Relaxed structures: Re4Al11

The amount of Ge in Re4Al11 was varied, by putting it in place of one Al atom (site 2 of 6) in cells of 30 and 15 atoms. In each cell the atoms and the lattice relaxed.

Re4Al11 (P-1), relaxed in BEEF-vdW (VASP):
{"group": "P-1", "cell": {"a": 5.17, "b": 5.194, "c": 8.997, "alpha": 90.61, "beta": 104.96, "gamma": 99.36}, "sites": [["Al", "1a", 0, 0, 0], ["Al", "2i", 0.0945, 0.4965, 0.8719], ["Al", "2i", 0.2053, 0.0555, 0.334], ["Al", "2i", 0.2573, 0.8001, 0.6374], ["Al", "2i", 0.3191, 0.5636, 0.3784], ["Al", "2i", 0.4638, 0.1444, 0.872], ["Re", "2i", 0.1557, 0.2791, 0.6041], ["Re", "2i", 0.3894, 0.3386, 0.1315]]}

Re4Al11 (P-1), relaxed in r2SCAN+SOC (our DFT code):
{"group": "P-1", "cell": {"a": 5.132, "b": 5.168, "c": 8.937, "alpha": 90.72, "beta": 104.87, "gamma": 99.19}, "sites": [["Al", "1a", 0, 0, 0], ["Al", "2i", 0.0955, 0.495, 0.8723], ["Al", "2i", 0.2081, 0.053, 0.3354], ["Al", "2i", 0.2554, 0.7981, 0.6375], ["Al", "2i", 0.3181, 0.5599, 0.378], ["Al", "2i", 0.4642, 0.1448, 0.8717], ["Re", "2i", 0.1564, 0.2784, 0.6042], ["Re", "2i", 0.3892, 0.338, 0.1311]]}

Re4Al11 (P-1), relaxed in HSE06 (our DFT code):
{"group": "P-1", "cell": {"a": 5.142, "b": 5.164, "c": 8.923, "alpha": 90.49, "beta": 105.07, "gamma": 99.47}, "sites": [["Al", "1a", 0, 0, 0], ["Al", "2i", 0.0965, 0.4962, 0.8721], ["Al", "2i", 0.2016, 0.0569, 0.3342], ["Al", "2i", 0.2588, 0.8014, 0.6364], ["Al", "2i", 0.3202, 0.5635, 0.3776], ["Al", "2i", 0.4616, 0.145, 0.8717], ["Re", "2i", 0.1545, 0.2797, 0.6046], ["Re", "2i", 0.3883, 0.3371, 0.1312]]}

Ge substituting for Al (site 2 of 6) in Re4Al11 (P-1), 4.55% Ge, relaxed in r2SCAN (our DFT code):
30
Lattice="4.2741 5.1256 -0.0002 5.9388 -5.1099 0.0139 -2.8203 0.4901 -8.6373" pbc="T T T"
Al 7.367 0.528 -8.586
Re 4.526 -2.954 -7.479
Al 1.913 -2.088 -7.534
Al -0.26 -0.3 -7.497
Al 4.822 -0.317 -7.518
Re 3.677 2.171 -7.522
Al 1.081 3.034 -7.521
Al 2.585 0.578 -5.715
Al 7.701 0.583 -5.681
Al 0.035 1.38 -5.517
Al 5.144 1.376 -5.524
Al 3.395 -1.965 -5.357
Al 2.565 3.159 -5.373
Re 0.802 -1.116 -5.207
Re 5.901 -1.096 -5.195
Re 1.494 1.611 -3.416
Re 6.586 1.61 -3.386
Al 4.828 -2.66 -3.251
Al 3.994 2.46 -3.28
Al 7.367 -0.868 -3.091
Al 2.27 -0.849 -3.13
Al -0.297 -0.077 -2.942
Al 4.806 -0.096 -2.939
Al 6.324 -2.507 -1.081
Re 3.671 -1.662 -1.139
Al 2.527 0.808 -1.102
Al 7.686 0.795 -1.102
Ge 5.48 2.604 -1.111
Re 2.904 3.46 -1.137
Al 5.103 -0.005 -0.014

Ge substituting for Al (site 2 of 6) in Re4Al11 (P-1), 4.55% Ge, relaxed in PBEsol (our DFT code):
30
Lattice="4.2684 5.0988 0.0004 5.9646 -5.1112 0.0066 -2.8215 0.4907 -8.6257" pbc="T T T"
Al 3.135 -4.606 -8.595
Re 4.55 -2.956 -7.473
Al 1.931 -2.105 -7.525
Al -0.251 -0.305 -7.491
Al 4.847 -0.333 -7.513
Re 3.685 2.157 -7.51
Al 1.083 3.008 -7.507
Al 2.558 0.591 -5.735
Al 7.682 0.583 -5.705
Al 5.132 1.341 -5.51
Al 0.013 1.358 -5.499
Al 3.416 -1.943 -5.352
Al 2.57 3.168 -5.362
Re 0.819 -1.128 -5.202
Re 5.929 -1.121 -5.192
Re 1.484 1.61 -3.412
Re 6.587 1.595 -3.384
Al 4.839 -2.695 -3.254
Al 3.99 2.413 -3.28
Al 7.403 -0.874 -3.101
Al 2.293 -0.842 -3.134
Al -0.264 -0.102 -2.916
Al 4.847 -0.134 -2.916
Al 6.341 -2.512 -1.09
Re 3.681 -1.675 -1.143
Al 2.532 0.8 -1.101
Al 7.697 0.771 -1.101
Ge 5.482 2.585 -1.116
Re 2.898 3.433 -1.139
Al 5.112 -0.016 -0.02

Ge substituting for Al (site 2 of 6) in Re4Al11 (P-1), 4.55% Ge, relaxed in BEEF-vdW (VASP):
30
Lattice="4.2995 5.1356 0.0021 6.0029 -5.1439 0.0049 -2.8403 0.49 -8.6882" pbc="T T T"
Al 7.443 0.5 -8.648
Al 1.947 -2.12 -7.58
Al 4.875 -0.334 -7.569
Re 3.711 2.167 -7.562
Al 1.093 3.027 -7.557
Re 4.577 -2.979 -7.53
Al -0.255 -0.307 -7.546
Al 2.584 0.592 -5.772
Al 7.744 0.586 -5.742
Al 5.173 1.348 -5.557
Al 0.018 1.363 -5.543
Al 3.438 -1.958 -5.392
Al 2.586 3.188 -5.401
Re 0.824 -1.136 -5.241
Re 5.968 -1.128 -5.232
Re 1.495 1.62 -3.436
Re 6.636 1.606 -3.412
Al 4.873 -2.713 -3.282
Al 4.018 2.43 -3.31
Al 2.314 -0.842 -3.16
Al 7.455 -0.875 -3.123
Al -0.268 -0.103 -2.935
Al 4.881 -0.132 -2.934
Re 3.71 -1.683 -1.152
Al 6.377 -2.525 -1.101
Al 2.545 0.801 -1.107
Al 7.749 0.776 -1.109
Ge 5.514 2.608 -1.126
Re 2.917 3.46 -1.145
Al 5.143 -0.015 -0.013

Ge substituting for Al (site 2 of 6) in Re4Al11 (P-1), 4.55% Ge, relaxed in r2SCAN+SOC (our DFT code):
30
Lattice="4.2734 5.1231 0.0021 5.944 -5.1125 0.0117 -2.8217 0.4877 -8.6315" pbc="T T T"
Al 7.371 0.521 -8.581
Re 4.53 -2.959 -7.476
Al 1.916 -2.094 -7.53
Al -0.259 -0.302 -7.493
Al 4.825 -0.322 -7.514
Re 3.678 2.168 -7.516
Al 1.081 3.029 -7.515
Al 2.582 0.578 -5.714
Al 7.7 0.581 -5.679
Al 0.032 1.373 -5.511
Al 5.144 1.366 -5.519
Al 3.399 -1.964 -5.354
Al 2.565 3.159 -5.367
Re 0.805 -1.123 -5.206
Re 5.907 -1.104 -5.195
Re 1.491 1.612 -3.411
Re 6.586 1.609 -3.38
Al 4.83 -2.668 -3.25
Al 3.993 2.452 -3.278
Al 7.372 -0.869 -3.091
Al 2.273 -0.846 -3.13
Al -0.294 -0.082 -2.938
Al 4.812 -0.103 -2.935
Al 6.327 -2.509 -1.082
Re 3.673 -1.665 -1.138
Al 2.527 0.806 -1.1
Al 7.689 0.79 -1.1
Ge 5.479 2.6 -1.11
Re 2.904 3.456 -1.135
Al 5.106 -0.008 -0.014

Ge substituting for Al (site 2 of 6) in Re4Al11 (P-1), 4.55% Ge, relaxed in HSE06 (our DFT code):
30
Lattice="4.2702 5.0972 0.0017 5.9743 -5.1156 -0.0051 -2.8162 0.483 -8.6075" pbc="T T T"
Al 3.155 -4.62 -8.591
Re 4.558 -2.978 -7.469
Al 1.935 -2.118 -7.516
Al -0.231 -0.313 -7.477
Al 4.87 -0.348 -7.503
Re 3.689 2.138 -7.503
Al 1.08 2.993 -7.491
Al 2.541 0.592 -5.73
Al 7.672 0.581 -5.705
Al 0.002 1.341 -5.481
Al 5.126 1.32 -5.495
Al 3.434 -1.946 -5.354
Al 2.583 3.166 -5.361
Re 0.833 -1.136 -5.194
Re 5.947 -1.129 -5.188
Re 1.48 1.607 -3.408
Re 6.588 1.59 -3.377
Al 3.986 2.405 -3.271
Al 4.842 -2.706 -3.248
Al 7.429 -0.87 -3.109
Al 2.314 -0.832 -3.138
Al -0.237 -0.114 -2.909
Al 4.877 -0.149 -2.916
Al 6.359 -2.516 -1.096
Re 3.694 -1.669 -1.145
Al 2.529 0.802 -1.103
Al 7.698 0.767 -1.106
Ge 5.495 2.583 -1.119
Re 2.907 3.44 -1.133
Al 5.119 -0.019 -0.03

Ge substituting for Al (site 2 of 6) in Re4Al11 (P-1), 9.09% Ge, relaxed in r2SCAN (our DFT code):
15
Lattice="5.0671 0.0178 0.011 -0.8155 5.1354 -0.0098 -2.2624 -0.5075 8.6485" pbc="T T T"
Al 5.008 0.034 0.061
Re 1.387 1.68 1.112
Al 3.878 2.581 1.108
Al 1.682 4.325 1.14
Al 0.38 0.039 2.987
Al 2.904 0.918 3.091
Al 0.273 2.632 3.265
Re 2.757 3.548 3.437
Re -0.76 1.088 5.244
Al 1.723 1.993 5.365
Al -0.869 3.744 5.525
Al 1.639 4.582 5.659
Al 0.26 0.277 7.534
Ge -1.866 2.125 7.533
Re 0.596 2.97 7.499

Ge substituting for Al (site 2 of 6) in Re4Al11 (P-1), 9.09% Ge, relaxed in PBEsol (our DFT code):
15
Lattice="5.0892 -0.0044 0.0106 -0.8414 5.1202 -0.0024 -2.2708 -0.4835 8.631" pbc="T T T"
Al 5.069 0.001 0.02
Re 1.385 1.679 1.117
Al 3.884 2.537 1.119
Al 1.691 4.309 1.148
Al 0.308 0.085 2.925
Al 2.863 0.89 3.116
Al 0.267 2.67 3.269
Re 2.765 3.517 3.441
Re -0.788 1.112 5.243
Al 1.707 1.95 5.357
Al -0.864 3.765 5.51
Al 1.674 4.529 5.689
Al 0.272 0.291 7.524
Ge -1.888 2.131 7.515
Re 0.581 2.957 7.49

Ge substituting for Al (site 2 of 6) in Re4Al11 (P-1), 9.09% Ge, relaxed in BEEF-vdW (VASP):
15
Lattice="5.1237 -0.0009 0.0097 -0.8436 5.1562 -0.0016 -2.2882 -0.4874 8.6999" pbc="T T T"
Al 5.083 0.009 0.041
Re 1.395 1.687 1.127
Al 3.913 2.562 1.129
Al 1.695 4.34 1.157
Al 0.329 0.08 2.964
Al 2.896 0.897 3.128
Al 0.269 2.684 3.292
Re 2.785 3.545 3.466
Re -0.788 1.117 5.278
Al 1.721 1.966 5.391
Al -0.862 3.794 5.55
Al 1.687 4.567 5.738
Re 0.587 2.984 7.549
Al 0.264 0.288 7.583
Ge -1.908 2.153 7.573

Ge substituting for Al (site 2 of 6) in Re4Al11 (P-1), 9.09% Ge, relaxed in r2SCAN+SOC (our DFT code):
15
Lattice="5.0699 0.0148 0.0114 -0.8189 5.1349 -0.0083 -2.2627 -0.5035 8.6448" pbc="T T T"
Al 5.014 0.03 0.059
Re 1.388 1.68 1.113
Al 3.879 2.578 1.11
Al 1.682 4.324 1.141
Al 0.374 0.044 2.981
Al 2.901 0.914 3.093
Al 0.272 2.636 3.266
Re 2.759 3.545 3.436
Re -0.764 1.093 5.244
Al 1.722 1.989 5.363
Al -0.869 3.75 5.523
Al 1.641 4.578 5.66
Al 0.262 0.28 7.532
Ge -1.869 2.127 7.529
Re 0.594 2.971 7.497

Ge substituting for Al (site 2 of 6) in Re4Al11 (P-1), 9.09% Ge, relaxed in HSE06 (our DFT code):
15
Lattice="5.0972 -0.0097 0.0029 -0.8481 5.117 0.0045 -2.287 -0.4712 8.6247" pbc="T T T"
Al 5.082 -0.004 0.003
Re 1.377 1.668 1.115
Al 3.878 2.522 1.117
Al 1.7 4.3 1.153
Al 0.271 0.099 2.913
Al 2.838 0.875 3.12
Al 0.268 2.681 3.262
Re 2.77 3.512 3.445
Re -0.808 1.12 5.238
Al 1.69 1.944 5.358
Al -0.858 3.785 5.505
Al 1.691 4.518 5.689
Al 0.253 0.304 7.514
Ge -1.894 2.148 7.512
Re 0.575 2.971 7.484
